Relaxed structures from a DFT study of these cases:
- tricarbonyl(2,3-dimethylbutadiene)ruthenium adsorbed on a full inhibitor layer of trimethoxy(propyl)silane (bound by Si(nPr)(OMe)3 + H* → SiC5H13O2* + CH4O; 2.8 per nm²) on amorphous SiO2 with 4.1 OH per nm²
- the reaction [C5H13O2Si]* + Ru(dmbd)(CO)3 → [C5H13O2Si]Ru(dmbd)(CO)2* + CO (Ru(dmbd)(CO)3 = tricarbonyl(2,3-dimethylbutadiene)ruthenium) at a full inhibitor layer of trimethoxy(propyl)silane (bound by Si(nPr)(OMe)3 + H* → SiC5H13O2* + CH4O; 2.8 per nm²) on amorphous SiO2 with 4.1 OH per nm²
- the reaction Ru(dmbd)(CO)3 → Ru(dmbd)(CO)2* + CO (Ru(dmbd)(CO)3 = tricarbonyl(2,3-dimethylbutadiene)ruthenium) at a full inhibitor layer of trimethoxy(propyl)silane (bound by Si(nPr)(OMe)3 + H* → SiC5H13O2* + CH4O; 2.8 per nm²) on amorphous SiO2 with 4.1 OH per nm²
- the reaction O-H* + Ru(dmbd)(CO)3 → O-Ru(CO)3(dmbd·H)* (Ru(dmbd)(CO)3 = tricarbonyl(2,3-dimethylbutadiene)ruthenium) at a full inhibitor layer of trimethoxy(propyl)silane (bound by Si(nPr)(OMe)3 + H* → SiC5H13O2* + CH4O; 2.8 per nm²) on amorphous SiO2 with 4.1 OH per nm²
- tricarbonyl(2,3-dimethylbutadiene)ruthenium adsorbed on a full inhibitor layer of trimethoxy(propyl)silane (bound by Si(nPr)(OMe)3 + H* → SiC5H13O2* + CH4O; 2.8 per nm²), less one molecule per cell, on amorphous SiO2 with 4.1 OH per nm²
- the reaction [C5H13O2Si]* + Ru(dmbd)(CO)3 → [C5H13O2Si]Ru(dmbd)(CO)2* + CO (Ru(dmbd)(CO)3 = tricarbonyl(2,3-dimethylbutadiene)ruthenium) at a full inhibitor layer of trimethoxy(propyl)silane (bound by Si(nPr)(OMe)3 + H* → SiC5H13O2* + CH4O; 2.8 per nm²), less one molecule per cell, on amorphous SiO2 with 4.1 OH per nm²
- the reaction O-H* + Ru(dmbd)(CO)3 → O-Ru(CO)3(dmbd·H)* (Ru(dmbd)(CO)3 = tricarbonyl(2,3-dimethylbutadiene)ruthenium) at a full inhibitor layer of trimethoxy(propyl)silane (bound by Si(nPr)(OMe)3 + H* → SiC5H13O2* + CH4O; 2.8 per nm²), less one molecule per cell, on amorphous SiO2 with 4.1 OH per nm²
- the reaction Ru(dmbd)(CO)3 → Ru(dmbd)(CO)2* + CO (Ru(dmbd)(CO)3 = tricarbonyl(2,3-dimethylbutadiene)ruthenium) at a full inhibitor layer of trimethoxy(propyl)silane (bound by Si(nPr)(OMe)3 + H* → SiC5H13O2* + CH4O; 2.8 per nm²), less one molecule per cell, on amorphous SiO2 with 4.1 OH per nm²

They can include metastable forms and reference structures, such as a clean host or a free molecule. Learned potentials proposed many of the starting structures, and made any amorphous part.

A slab (C15H48O66Si32), relaxed in r2SCAN+rVV10 with the first 34 atoms held:
161
Lattice="12.0481 0 0 -0.1842 12.0409 0 0 0 30" pbc="T T F"
H 6.495 8.504 6
H 1.397 2.37 6.221
H 5.891 4.253 6.189
H 11.44 11.547 6.235
O 0.269 11.591 6.618
O 0.771 2.226 6.933
O 8.161 3.645 7.092
H 10.633 4.226 7.212
Si 6.606 3.958 7.436
Si 6.571 8.685 7.449
Si 0.771 0.764 7.654
O 7.192 10.182 7.744
H 2.94 4.14 7.884
Si 9.444 3.98 8.027
O 5.941 2.668 8.148
O 7.549 7.546 8.092
O 5.076 8.57 8.086
O 2.237 0.405 8.21
O 6.488 5.182 8.481
O 9.145 0.083 8.704
O 11.695 0.874 8.784
O 9.067 5.368 8.81
O 3.884 10.753 8.875
O 9.703 2.679 8.951
Si 7.654 6.183 8.968
Si 7.948 10.878 9.001
Si 3.326 0.06 9.346
Si 10.2 1.178 9.301
Si 4.285 9.267 9.312
O 8.806 9.659 9.647
O 2.968 8.441 9.835
O 6.863 11.426 10.101
O 5.329 9.28 10.562
O 2.308 11.819 10.685
Si 3.017 4.305 9.329
O 3.028 5.898 9.482
O 4.474 1.161 9.663
Si 5.364 2.513 9.663
O 4.378 3.739 9.992
O 1.79 3.614 10.133
O 7.318 6.455 10.527
Si 2.844 7.03 10.591
O 6.554 2.633 10.772
O 10.343 1.087 10.9
Si 9.2 9.476 11.215
O 1.4 6.785 11.298
O 10.676 10.028 11.48
O 11.74 3.271 11.559
O 4.117 7.055 11.611
Si 1.311 3.331 11.656
O 9.021 7.962 11.727
Si 7.113 11.475 11.721
O 9.063 3.162 11.839
Si 10.485 2.328 11.927
Si 4.972 8.415 11.922
O 7.959 0.86 12.027
Si 7.596 2.423 11.994
Si 7.674 7.089 11.969
Si 1.976 0.313 12.111
O 8.174 10.343 12.1
O 1.979 1.942 12.188
O 0.282 11.868 12.308
O 6.407 7.969 12.518
O 1.738 4.576 12.633
Si 1.191 6.112 12.771
Si 11.411 10.639 12.783
O 5.915 11.305 12.8
O 4.001 9.311 12.855
O 7.99 5.976 13.075
O 2.693 11.641 13.247
O 0.283 9.405 13.283
O 10.752 1.815 13.418
O 11.753 6.059 13.425
O 7.054 2.789 13.47
H 9.331 3.853 13.586
O 1.949 7.202 13.725
Si 3.333 10.324 13.934
O 10.365 11.266 13.864
Si 1.141 8.508 14.322
Si 10.262 0.712 14.503
O 9.313 4.2 14.488
Si 8.609 5.658 14.542
Si 5.915 11.348 14.45
H 4.947 8.172 14.736
O 8.715 1.059 14.805
H 1.024 2.633 14.769
Si 7.348 1.952 14.867
O 9.749 6.751 14.947
O 2.29 9.497 14.864
O 4.464 10.833 14.94
O 6.198 0.818 14.965
Si 11.343 6.485 14.97
H 2.382 1.516 15.09
O 6.996 10.354 15.121
O 0.071 7.881 15.354
C 1.808 2.362 15.481
H 9.569 9.304 15.478
H 2.481 3.213 15.598
H 4.993 6.624 15.582
O 7.477 5.604 15.693
C 5.098 7.701 15.703
O 11.091 0.862 15.855
O 11.811 5.367 16.026
H 7.158 6.476 16.027
H 7.245 3.847 16.084
O 7.193 2.879 16.158
O 6.417 7.969 16.191
H 2.727 5.481 16.402
H 4.342 8.06 16.404
Si 6.922 9.514 16.543
C 9.655 9.434 16.557
O 1.245 2.06 16.751
H 10.124 10.399 16.758
O 0.768 11.43 16.772
Si 0.199 0.834 16.997
H 10.274 8.64 16.965
H 9.376 3.754 17.144
O 8.383 9.381 17.197
H 2.375 10.23 17.163
H 5.025 5.435 17.446
H 4.777 10.345 17.395
H 9.138 0.287 17.53
C 2.84 5.588 17.488
C 1.9 11.118 17.577
H 2.63 11.936 17.575
H 4.188 3.904 17.7
Si -0.051 5.399 17.673
H 2.851 6.666 17.683
H 0.774 8.463 17.741
C 5.806 10.345 17.766
H 6.11 11.399 17.774
C 4.163 4.972 17.931
H 9.187 5.337 17.946
H 1.71 3.846 18.078
C 9.578 4.321 18.054
C 1.653 4.933 18.202
O 11.532 6.894 18.153
O 10.976 4.324 18.329
C 9.155 0.355 18.62
C 0.31 7.956 18.591
H 1.602 10.912 18.611
C 11.617 1.028 18.72
H 5.602 7.671 18.686
H 11.274 2.061 18.841
H 8.847 1.369 18.884
H 9.066 3.842 18.889
H 10.63 11.057 18.931
H 4.295 5.079 19.01
H 4.087 8.52 19.007
H 8.226 11.7 19.007
H 11.733 8.676 19.123
C 10.534 0.044 19.188
C 5.847 9.774 19.192
H 1.726 5.113 19.282
H 1.091 7.603 19.273
C 5.134 8.432 19.315
H 0.455 0.944 19.362
H 6.885 9.668 19.52
H 5.38 10.491 19.875
H 10.478 0.072 20.281
H 5.148 8.068 20.343

A slab (C24H58O69RuSi32), relaxed in r2SCAN+rVV10 with the first 34 atoms held:
184
Lattice="12.0481 0 0 -0.1842 12.0409 0 0 0 35" pbc="T T F"
H 6.495 8.504 6
H 1.397 2.37 6.221
H 5.891 4.253 6.189
H 11.44 11.547 6.236
O 0.269 11.591 6.618
O 0.771 2.226 6.933
O 8.161 3.645 7.092
H 10.633 4.226 7.212
Si 6.606 3.958 7.436
Si 6.571 8.685 7.449
Si 0.771 0.764 7.654
O 7.192 10.182 7.743
H 2.94 4.14 7.884
Si 9.444 3.98 8.027
O 5.941 2.668 8.147
O 7.549 7.546 8.092
O 5.076 8.57 8.086
O 2.237 0.405 8.21
O 6.488 5.182 8.481
O 9.145 0.083 8.704
O 11.695 0.874 8.784
O 9.067 5.368 8.81
O 3.884 10.753 8.875
O 9.703 2.679 8.951
Si 7.654 6.183 8.968
Si 7.948 10.878 9.001
Si 3.326 0.06 9.346
Si 10.2 1.178 9.301
Si 4.285 9.267 9.312
O 8.806 9.659 9.647
O 2.968 8.441 9.835
O 6.863 11.426 10.101
O 5.329 9.28 10.562
O 2.308 11.819 10.685
Si 3.017 4.309 9.33
O 3.017 5.901 9.492
O 4.474 1.161 9.663
Si 5.365 2.513 9.664
O 4.378 3.74 9.992
O 1.787 3.618 10.13
O 7.311 6.465 10.52
Si 2.837 7.033 10.6
O 6.556 2.628 10.775
O 10.348 1.091 10.902
Si 9.199 9.479 11.216
O 1.395 6.791 11.318
O 10.668 10.051 11.475
O 11.745 3.271 11.568
O 4.114 7.058 11.615
Si 1.317 3.336 11.655
O 9.023 7.963 11.724
Si 7.111 11.472 11.719
O 9.066 3.159 11.845
Si 10.49 2.328 11.934
Si 4.973 8.417 11.925
O 7.967 0.852 12.029
Si 7.602 2.416 11.995
Si 7.671 7.093 11.962
Si 1.988 0.322 12.11
O 8.168 10.339 12.102
O 1.997 1.951 12.18
O 0.289 11.89 12.307
O 6.408 7.972 12.52
O 1.744 4.58 12.633
Si 1.191 6.113 12.793
Si 11.421 10.655 12.77
O 5.905 11.307 12.789
O 4.001 9.307 12.86
O 7.978 5.961 13.049
O 0.305 9.416 13.235
O 2.71 11.654 13.244
O 10.758 1.822 13.431
O 7.058 2.764 13.475
O 11.767 6.034 13.479
H 9.351 3.88 13.612
O 1.947 7.21 13.741
Si 3.337 10.328 13.932
O 10.39 11.276 13.871
Si 1.136 8.53 14.305
Si 5.928 11.307 14.441
Si 10.287 0.717 14.522
O 9.318 4.24 14.508
Si 8.587 5.689 14.529
H 0.977 2.819 14.656
O 8.744 1.064 14.84
H 4.577 7.648 14.817
H 2.249 1.592 14.919
Si 7.357 1.927 14.868
O 9.708 6.814 14.891
O 2.278 9.519 14.855
O 4.474 10.813 14.945
O 6.237 0.768 14.98
Si 11.297 6.547 14.981
O 7 10.274 15.058
C 1.77 2.485 15.331
O 0.041 7.938 15.325
H 2.52 3.272 15.411
H 9.852 9.5 15.516
O 7.436 5.615 15.66
O 11.118 0.862 15.881
H 7.013 6.467 15.933
C 4.783 7.663 15.888
H 7.178 3.849 16.004
O 7.171 2.884 16.137
O 11.689 5.502 16.146
O 6.171 7.896 16.119
H 4.527 6.69 16.307
H 4.167 8.428 16.363
Si 6.914 9.339 16.424
O 1.237 2.233 16.625
C 9.59 9.557 16.571
O 0.971 11.585 16.648
H 2.379 5.136 16.662
O 8.39 8.832 16.818
Si 0.313 0.924 16.932
H 9.485 10.609 16.854
H 10.326 3.537 16.973
H 2.628 10.449 17.019
H 10.38 9.103 17.164
H 3.021 0.13 17.386
H 8.758 4.248 17.388
H 5.11 10.678 17.433
C 2.137 11.33 17.428
H 4.624 4.699 17.684
C 2.513 5.261 17.742
C 9.72 3.942 17.786
Si 11.758 5.702 17.786
H 1.265 8.532 17.817
C 6.099 10.336 17.758
H 6.708 11.249 17.818
H 2.724 6.324 17.899
H 9.281 0.487 17.967
H 3.516 3.368 18.037
O 11.699 7.281 18.127
C 3.703 4.431 18.209
H 7.041 5.702 18.348
H 1.071 3.793 18.378
O 10.344 5.088 18.383
C 1.211 4.875 18.461
H 1.875 11.136 18.474
H 9.57 3.185 18.555
H 7.059 3.309 18.6
H 4.975 7.841 18.601
C 0.657 8.134 18.635
C 11.881 1.034 18.712
H 11.048 10.998 18.696
H 11.435 2.005 18.944
C 9.497 0.192 18.999
H 3.894 9.182 19.005
H 0.168 8.963 19.149
C 6.001 9.684 19.147
H 8.701 11.365 19.248
C 10.791 11.933 19.204
H 0.787 1.025 19.255
H 3.882 4.575 19.278
H 1.305 7.615 19.349
C 4.843 8.699 19.263
C 7.203 5.871 19.409
H 6.942 9.182 19.392
H 1.283 5.098 19.532
H 9.187 1.019 19.642
C 7.046 3.332 19.688
H 6.679 6.738 19.796
C 9.56 7.763 19.908
O 9.658 8.916 19.878
H 5.873 10.47 19.898
H 6.036 3.046 20.002
H 7.723 2.565 20.063
C 7.338 4.698 20.231
Ru 9.231 5.958 20.272
H 4.752 8.314 20.281
H 10.967 11.747 20.267
C 10.77 5.683 21.308
C 7.786 4.888 21.558
H 7.22 6.999 21.738
C 8.004 6.272 21.943
H 8.384 2.856 22.039
O 11.709 5.532 21.967
C 8.024 3.764 22.521
H 8.475 6.429 22.908
H 7.096 3.516 23.047
H 8.753 4.062 23.275
O 6.453 11.78 26.314
C 7.08 10.971 26.782

A slab (C23H58O68RuSi32), relaxed in r2SCAN+rVV10 with the first 34 atoms held:
182
Lattice="12.0481 0 0 -0.1842 12.0409 0 0 0 35" pbc="T T F"
H 6.495 8.504 6
H 1.397 2.37 6.221
H 5.891 4.253 6.189
H 11.44 11.547 6.236
O 0.269 11.591 6.618
O 0.771 2.226 6.933
O 8.161 3.645 7.092
H 10.633 4.226 7.212
Si 6.606 3.958 7.436
Si 6.571 8.685 7.449
Si 0.771 0.764 7.654
O 7.192 10.182 7.743
H 2.94 4.14 7.884
Si 9.444 3.98 8.027
O 5.941 2.668 8.147
O 7.549 7.546 8.092
O 5.076 8.57 8.086
O 2.237 0.405 8.21
O 6.488 5.182 8.481
O 9.145 0.083 8.704
O 11.695 0.874 8.784
O 9.067 5.368 8.81
O 3.884 10.753 8.875
O 9.703 2.679 8.951
Si 7.654 6.183 8.968
Si 7.948 10.878 9.001
Si 3.326 0.06 9.346
Si 10.2 1.178 9.301
Si 4.285 9.267 9.312
O 8.806 9.659 9.647
O 2.968 8.441 9.835
O 6.863 11.426 10.101
O 5.329 9.28 10.562
O 2.308 11.819 10.685
Si 3.017 4.309 9.329
O 3.018 5.901 9.492
O 4.474 1.161 9.663
Si 5.365 2.513 9.664
O 4.378 3.74 9.992
O 1.787 3.618 10.13
O 7.312 6.465 10.52
Si 2.837 7.033 10.6
O 6.556 2.627 10.775
O 10.347 1.091 10.902
Si 9.199 9.479 11.216
O 1.395 6.79 11.317
O 10.668 10.051 11.475
O 11.745 3.271 11.568
O 4.114 7.058 11.615
Si 1.317 3.336 11.654
O 9.023 7.963 11.724
Si 7.111 11.472 11.719
O 9.066 3.159 11.845
Si 10.489 2.328 11.934
Si 4.973 8.417 11.925
O 7.967 0.852 12.029
Si 7.602 2.416 11.995
Si 7.671 7.093 11.962
Si 1.988 0.322 12.11
O 8.168 10.339 12.102
O 1.997 1.952 12.179
O 0.289 11.891 12.307
O 6.408 7.971 12.52
O 1.744 4.58 12.633
Si 1.191 6.113 12.792
Si 11.421 10.655 12.77
O 5.905 11.306 12.789
O 4.001 9.307 12.86
O 7.978 5.961 13.049
O 0.305 9.417 13.235
O 2.71 11.654 13.244
O 10.758 1.823 13.431
O 7.058 2.765 13.475
O 11.766 6.034 13.478
H 9.351 3.88 13.612
O 1.946 7.21 13.74
Si 3.337 10.328 13.931
O 10.39 11.277 13.871
Si 1.136 8.53 14.304
Si 5.928 11.308 14.441
Si 10.287 0.717 14.522
O 9.318 4.239 14.508
Si 8.587 5.689 14.529
H 0.983 2.817 14.655
O 8.743 1.065 14.841
H 4.579 7.647 14.817
H 2.253 1.588 14.921
Si 7.356 1.927 14.868
O 9.708 6.814 14.892
O 2.278 9.519 14.855
O 4.474 10.813 14.944
O 6.236 0.768 14.98
Si 11.297 6.546 14.98
O 6.999 10.274 15.059
C 1.774 2.482 15.331
O 0.041 7.938 15.324
H 2.525 3.268 15.412
H 9.847 9.493 15.511
O 7.436 5.615 15.66
O 11.118 0.864 15.88
H 7.013 6.467 15.933
C 4.784 7.662 15.888
H 7.178 3.85 16.004
O 7.17 2.885 16.136
O 11.691 5.501 16.145
O 6.172 7.896 16.12
H 4.528 6.688 16.307
H 4.167 8.426 16.363
Si 6.912 9.341 16.426
O 1.239 2.232 16.625
C 9.59 9.556 16.567
O 0.971 11.585 16.647
H 2.382 5.133 16.664
O 8.389 8.837 16.822
H 9.49 10.609 16.845
Si 0.313 0.924 16.931
H 10.328 3.535 16.973
H 2.626 10.447 17.019
H 10.381 9.102 17.158
H 3.022 0.128 17.385
H 8.759 4.242 17.39
H 5.104 10.675 17.433
C 2.136 11.328 17.427
H 4.625 4.694 17.692
C 2.514 5.258 17.744
C 9.723 3.939 17.787
Si 11.759 5.701 17.784
H 1.269 8.526 17.808
C 6.094 10.337 17.759
H 6.7 11.251 17.817
H 2.727 6.321 17.9
H 9.283 0.486 17.959
H 3.515 3.364 18.043
O 11.7 7.281 18.125
C 3.703 4.427 18.214
H 7.047 5.699 18.34
H 1.07 3.792 18.38
O 10.345 5.088 18.381
C 1.211 4.874 18.462
H 1.874 11.136 18.473
H 9.576 3.184 18.557
H 7.065 3.304 18.595
H 4.97 7.845 18.602
C 0.66 8.135 18.629
C 11.881 1.033 18.711
H 11.047 10.998 18.695
H 11.436 2.005 18.943
C 9.496 0.191 18.992
H 3.891 9.185 19.013
H 0.172 8.968 19.136
C 5.998 9.686 19.148
H 8.699 11.364 19.24
C 10.789 11.932 19.202
H 0.786 1.023 19.254
H 3.879 4.572 19.283
H 1.305 7.62 19.346
C 4.84 8.701 19.267
C 7.205 5.869 19.402
H 6.94 9.184 19.391
H 1.282 5.098 19.533
H 9.183 1.019 19.633
C 7.044 3.33 19.683
H 6.679 6.736 19.786
C 9.56 7.762 19.904
O 9.657 8.915 19.874
H 5.872 10.472 19.899
H 6.029 3.049 19.989
H 7.715 2.562 20.066
C 7.337 4.697 20.225
Ru 9.231 5.957 20.27
H 4.753 8.313 20.284
H 10.962 11.748 20.266
C 10.766 5.689 21.312
C 7.783 4.888 21.553
H 7.216 6.998 21.727
C 7.999 6.272 21.937
H 8.388 2.858 22.035
O 11.703 5.546 21.975
C 8.023 3.765 22.517
H 8.466 6.431 22.903
H 7.094 3.511 23.039
H 8.749 4.065 23.272

A slab (C24H58O69RuSi32), relaxed in r2SCAN+rVV10 with the first 34 atoms held:
184
Lattice="12.0481 0 0 -0.1842 12.0409 0 0 0 35" pbc="T T F"
H 6.495 8.504 6
H 1.397 2.37 6.221
H 5.891 4.253 6.189
H 11.44 11.547 6.236
O 0.269 11.591 6.618
O 0.771 2.226 6.933
O 8.161 3.645 7.092
H 10.633 4.226 7.212
Si 6.606 3.958 7.436
Si 6.571 8.685 7.449
Si 0.771 0.764 7.654
O 7.192 10.182 7.743
H 2.94 4.14 7.884
Si 9.444 3.98 8.027
O 5.941 2.668 8.147
O 7.549 7.546 8.092
O 5.076 8.57 8.086
O 2.237 0.405 8.21
O 6.488 5.182 8.481
O 9.145 0.083 8.704
O 11.695 0.874 8.784
O 9.067 5.368 8.81
O 3.884 10.753 8.875
O 9.703 2.679 8.951
Si 7.654 6.183 8.968
Si 7.948 10.878 9.001
Si 3.326 0.06 9.346
Si 10.2 1.178 9.301
Si 4.285 9.267 9.312
O 8.806 9.659 9.647
O 2.968 8.441 9.835
O 6.863 11.426 10.101
O 5.329 9.28 10.562
O 2.308 11.819 10.685
Si 3.016 4.309 9.329
O 3.01 5.9 9.496
O 4.473 1.163 9.663
Si 5.365 2.515 9.665
O 4.378 3.742 9.991
O 1.787 3.612 10.127
O 7.312 6.463 10.521
Si 2.833 7.035 10.604
O 6.552 2.629 10.781
O 10.349 1.093 10.901
Si 9.2 9.477 11.215
O 1.394 6.794 11.327
O 10.673 10.042 11.472
O 11.743 3.278 11.565
O 4.112 7.059 11.617
Si 1.316 3.336 11.652
O 9.023 7.962 11.724
Si 7.114 11.475 11.719
O 9.064 3.163 11.843
Si 10.489 2.333 11.929
Si 4.973 8.418 11.925
O 7.97 0.855 12.027
Si 7.602 2.417 11.999
Si 7.671 7.093 11.963
Si 1.987 0.32 12.11
O 8.171 10.341 12.101
O 1.99 1.949 12.179
O 0.292 11.88 12.308
O 6.407 7.971 12.52
O 1.75 4.579 12.629
Si 1.197 6.11 12.801
Si 11.422 10.646 12.769
O 5.909 11.312 12.791
O 4.003 9.31 12.861
O 7.98 5.964 13.054
O 0.301 9.406 13.243
O 2.712 11.656 13.244
O 10.759 1.823 13.422
O 7.066 2.764 13.483
O 11.78 6.02 13.503
H 9.357 3.882 13.615
O 1.955 7.21 13.745
Si 3.339 10.331 13.932
O 10.387 11.27 13.862
Si 1.141 8.526 14.311
Si 5.932 11.312 14.442
Si 10.294 0.713 14.51
O 9.324 4.243 14.511
Si 8.592 5.692 14.533
H 1.015 2.817 14.632
O 8.752 1.057 14.839
H 4.591 7.642 14.793
H 2.289 1.594 14.907
Si 7.369 1.926 14.876
O 9.716 6.816 14.893
O 2.28 9.522 14.857
O 4.476 10.819 14.944
O 6.245 0.77 14.987
Si 11.304 6.542 15
O 7.001 10.274 15.057
C 1.804 2.487 15.313
O 0.055 7.93 15.339
H 2.551 3.276 15.397
H 9.83 9.471 15.49
O 7.444 5.618 15.666
O 11.142 0.86 15.855
H 7.015 6.47 15.932
C 4.788 7.654 15.866
H 7.213 3.843 16.025
O 6.172 7.893 16.11
O 7.202 2.878 16.152
O 11.675 5.506 16.181
H 4.534 6.677 16.278
H 4.162 8.412 16.34
Si 6.909 9.339 16.422
O 1.262 2.236 16.604
C 9.594 9.535 16.551
O 0.989 11.589 16.648
H 2.391 5.14 16.652
O 8.384 8.835 16.825
H 9.515 10.588 16.836
Si 0.331 0.931 16.909
H 10.242 3.609 17
H 2.641 10.454 17.041
H 10.387 9.067 17.128
H 3.044 0.142 17.366
H 5.092 10.673 17.403
C 2.156 11.346 17.431
H 8.731 4.405 17.471
H 4.65 4.714 17.645
C 2.538 5.268 17.731
C 6.075 10.334 17.747
H 9.302 0.472 17.831
C 9.678 4.021 17.839
Si 11.783 5.711 17.819
H 1.304 8.549 17.828
H 6.682 11.248 17.813
H 2.747 6.333 17.882
H 3.554 3.38 18.019
O 11.745 7.294 18.149
C 3.738 4.445 18.184
H 1.105 3.798 18.381
H 7.077 5.75 18.423
C 1.247 4.88 18.466
O 10.388 5.103 18.465
H 1.896 11.179 18.482
H 9.498 3.25 18.584
H 4.975 7.826 18.574
C 11.862 1.084 18.672
C 0.704 8.148 18.651
H 11.405 2.064 18.835
H 7.052 3.387 18.784
H 11.039 11.048 18.751
C 9.467 0.245 18.888
H 3.86 9.147 18.946
C 5.951 9.691 19.137
H 0.748 1.105 19.247
H 3.931 4.593 19.25
C 4.81 8.684 19.229
H 0.217 8.977 19.168
H 8.667 11.426 19.159
C 10.751 12.011 19.185
H 1.358 7.632 19.36
H 6.896 9.211 19.411
H 9.119 1.107 19.46
H 1.335 5.099 19.538
C 7.247 5.964 19.475
O 9.604 9.023 19.744
H 6.739 6.853 19.825
C 9.546 7.872 19.837
C 7.102 3.438 19.871
H 5.786 10.48 19.877
H 7.836 2.714 20.224
H 4.701 8.3 20.245
H 6.125 3.121 20.255
Ru 9.282 6.093 20.329
H 10.874 11.893 20.266
C 7.377 4.833 20.352
C 10.692 2.894 21.156
C 10.851 6.021 21.351
C 7.82 5.085 21.67
H 7.28 7.21 21.75
O 11.55 2.902 21.888
O 11.82 6.046 21.981
C 8.06 6.486 21.982
H 8.233 3.042 22.276
C 8 4.016 22.703
H 8.534 6.683 22.939
H 7.078 3.907 23.286
H 8.792 4.287 23.403
